Relaxed surfaces of MgPdSi (Pnma)

Miller indices refer to the conventional cell with roughly a = 6.5 Å, b = 4.0 Å, c = 7.2 Å. A slab's termination, or an adsorbate's site, needn't be the most stable one. Unless it was free, the lattice is the bulk crystal's, which may come from another functional.

A (010) slab (8 Mg, 8 Pd and 8 Si atoms), relaxed in RPBE:
24
Lattice="6.6043 0 0 0 7.2884 0 0 0 20.5969" pbc="T T F"
Si 4.637 4.554 7.022
Si 1.335 6.379 7.022
Mg 3.22 1.24 7.259
Mg 6.522 2.405 7.259
Pd 2.266 4.13 7.377
Pd 5.568 6.803 7.377
Pd 1.101 0.421 9.224
Pd 4.403 3.224 9.224
Mg 0.065 4.961 9.222
Mg 3.367 5.972 9.222
Si 5.219 0.875 9.296
Si 1.916 2.769 9.296
Si 4.688 4.519 11.301
Si 1.386 6.413 11.301
Mg 3.237 1.317 11.374
Mg 6.539 2.327 11.374
Pd 2.202 4.065 11.372
Pd 5.504 6.868 11.372
Pd 1.036 0.485 13.22
Pd 4.338 3.159 13.22
Mg 0.082 4.884 13.337
Mg 3.384 6.049 13.337
Si 5.269 0.909 13.575
Si 1.967 2.735 13.575

A (010) slab with H added as an adsorbate (1 H, 8 Mg, 8 Pd and 8 Si atoms), relaxed in RPBE with the first 12 atoms held:
25
Lattice="6.6043 0 0 0 7.2884 0 0 0 20.5969" pbc="T T F"
Si 4.637 4.554 5.772
Si 1.335 6.379 5.772
Mg 3.22 1.24 6.009
Mg 6.522 2.405 6.009
Pd 2.266 4.13 6.127
Pd 5.568 6.803 6.127
Pd 1.101 0.421 7.974
Si 5.219 0.875 8.046
Si 1.916 2.769 8.046
Pd 4.403 3.224 7.974
Mg 0.065 4.961 7.972
Mg 3.367 5.972 7.972
Si 4.703 4.56 10.04
Si 1.381 6.415 10.044
Mg 3.232 1.324 10.123
Mg 6.565 2.352 10.098
Pd 2.213 4.08 10.114
Pd 5.507 6.906 10.171
Pd 1.026 0.495 11.951
Pd 4.338 3.2 11.96
Mg 3.362 6.047 12.044
Mg 0.117 4.862 12.063
Si 5.263 0.973 12.331
Si 2.002 2.699 12.342
H 4.49 0.068 13.36

A (010) slab with H added as an adsorbate (1 H, 8 Mg, 8 Pd and 8 Si atoms), relaxed in RPBE with the first 12 atoms held:
25
Lattice="6.6043 0 0 0 7.2884 0 0 0 20.5969" pbc="T T F"
Si 4.637 4.554 5.772
Si 1.335 6.379 5.772
Mg 3.22 1.24 6.009
Mg 6.522 2.405 6.009
Pd 2.266 4.13 6.127
Pd 5.568 6.803 6.127
Pd 1.101 0.421 7.974
Si 5.219 0.875 8.046
Si 1.916 2.769 8.046
Pd 4.403 3.224 7.974
Mg 0.065 4.961 7.972
Mg 3.367 5.972 7.972
Si 1.37 6.444 10.04
Mg 3.241 1.312 10.119
Pd 2.199 4.089 10.103
Si 4.687 4.5 10.076
Pd 5.508 6.854 10.146
Mg 6.564 2.293 10.159
Pd 4.318 3.134 11.979
Pd 1.051 0.401 12.103
Mg 0.127 4.918 12.162
Mg 3.318 5.995 12.16
Si 5.254 0.896 12.333
Si 1.92 2.712 12.264
H 1.449 6.265 13.145

A (010) slab with CO added as an adsorbate (1 C, 8 Mg, 1 O, 8 Pd and 8 Si atoms), relaxed in RPBE with the first 12 atoms held:
26
Lattice="6.6043 0 0 0 7.2884 0 0 0 20.5969" pbc="T T F"
Si 4.637 4.554 5.772
Si 1.335 6.379 5.772
Mg 3.22 1.24 6.009
Mg 6.522 2.405 6.009
Pd 2.266 4.13 6.127
Pd 5.568 6.803 6.127
Pd 1.101 0.421 7.974
Si 5.219 0.875 8.046
Si 1.916 2.769 8.046
Pd 4.403 3.224 7.974
Mg 0.065 4.961 7.972
Mg 3.367 5.972 7.972
Pd 2.296 4.087 10.023
Si 1.395 6.296 10.026
Mg 3.223 1.257 10.066
Mg 6.561 2.461 10.119
Si 4.689 4.66 10.089
Pd 5.639 6.941 10.089
Pd 1.186 0.362 11.941
Pd 4.374 3.048 11.882
Mg 6.101 5.346 12.42
Mg 2.909 5.512 12.389
Si 5.623 1.115 12.457
Si 3.078 1.27 13.031
C 4.425 0.033 13.376
O 4.49 6.007 13.638

A (010) slab with CO added as an adsorbate (1 C, 8 Mg, 1 O, 8 Pd and 8 Si atoms), relaxed in RPBE with the first 12 atoms held:
26
Lattice="6.6043 0 0 0 7.2884 0 0 0 20.5969" pbc="T T F"
Si 4.637 4.554 5.772
Si 1.335 6.379 5.772
Mg 3.22 1.24 6.009
Mg 6.522 2.405 6.009
Pd 2.266 4.13 6.127
Pd 5.568 6.803 6.127
Pd 1.101 0.421 7.974
Si 5.219 0.875 8.046
Si 1.916 2.769 8.046
Pd 4.403 3.224 7.974
Mg 0.065 4.961 7.972
Mg 3.367 5.972 7.972
Mg 6.506 2.335 10.103
Si 4.666 4.488 10.081
Si 1.38 6.429 10.05
Pd 5.487 6.843 10.083
Mg 3.251 1.381 10.177
Pd 2.216 4.047 10.174
Pd 0.972 0.504 11.957
Mg 0.061 4.952 12.078
Mg 3.344 6.093 12.083
Si 5.194 0.897 12.251
Si 1.816 2.757 12.314
Pd 4.274 3.337 12.266
C 4.528 3.737 14.164
O 4.658 3.82 15.311

A (010) slab (8 Mg, 8 Pd and 8 Si atoms), relaxed in RPBE with the first 12 atoms held:
24
Lattice="6.6043 0 0 0 7.2884 0 0 0 20.5969" pbc="T T F"
Si 4.637 4.554 5.772
Si 1.335 6.379 5.772
Mg 3.22 1.24 6.009
Mg 6.522 2.405 6.009
Pd 2.266 4.13 6.127
Pd 5.568 6.803 6.127
Pd 1.101 0.421 7.974
Si 5.219 0.875 8.046
Si 1.916 2.769 8.046
Pd 4.403 3.224 7.974
Mg 0.065 4.961 7.972
Mg 3.367 5.972 7.972
Si 1.417 6.403 10.008
Mg 3.278 1.336 10.099
Pd 2.252 4.119 10.076
Si 4.719 4.443 10.06
Pd 5.561 6.805 10.063
Mg 0.026 2.246 10.184
Pd 4.539 3.025 11.967
Mg 0.107 4.863 11.964
Pd 1.126 0.288 12.064
Mg 3.431 5.853 12.074
Si 5.337 0.644 12.354
Si 3.131 1.23 12.98

A (010) slab with H added as an adsorbate (1 H, 8 Mg, 8 Pd and 8 Si atoms), relaxed in RPBE with the first 12 atoms held:
25
Lattice="6.6043 0 0 0 7.2884 0 0 0 20.5969" pbc="T T F"
Si 4.637 4.554 5.772
Si 1.335 6.379 5.772
Mg 3.22 1.24 6.009
Mg 6.522 2.405 6.009
Pd 2.266 4.13 6.127
Pd 5.568 6.803 6.127
Pd 1.101 0.421 7.974
Si 5.219 0.875 8.046
Si 1.916 2.769 8.046
Pd 4.403 3.224 7.974
Mg 0.065 4.961 7.972
Mg 3.367 5.972 7.972
Si 4.736 4.51 10.041
Si 1.432 6.393 9.987
Mg 3.273 1.335 10.119
Pd 2.267 4.111 10.071
Pd 5.578 6.88 10.145
Mg 6.595 2.287 10.154
Pd 4.511 3.054 11.922
Mg 0.144 4.864 11.94
Pd 1.162 0.338 12.009
Mg 3.46 5.94 12.029
Si 5.406 0.761 12.415
Si 3.152 1.246 13.084
H 3.091 1.428 14.586

A (010) slab with H added as an adsorbate (1 H, 8 Mg, 8 Pd and 8 Si atoms), relaxed in RPBE with the first 12 atoms held:
25
Lattice="6.6043 0 0 0 7.2884 0 0 0 20.5969" pbc="T T F"
Si 4.637 4.554 5.772
Si 1.335 6.379 5.772
Mg 3.22 1.24 6.009
Mg 6.522 2.405 6.009
Pd 2.266 4.13 6.127
Pd 5.568 6.803 6.127
Pd 1.101 0.421 7.974
Si 5.219 0.875 8.046
Si 1.916 2.769 8.046
Pd 4.403 3.224 7.974
Mg 0.065 4.961 7.972
Mg 3.367 5.972 7.972
Si 4.716 4.428 10.039
Si 1.424 6.41 10.023
Mg 3.308 1.378 10.115
Pd 2.253 4.137 10.077
Pd 5.559 6.794 10.07
Mg 0.02 2.281 10.167
Pd 1.157 0.359 12.034
Mg 0.076 4.952 12.03
Pd 4.572 3.139 12.128
Mg 3.478 5.875 12.126
Si 5.346 0.724 12.268
Si 3.144 1.298 12.975
H 4.912 4.603 13.096
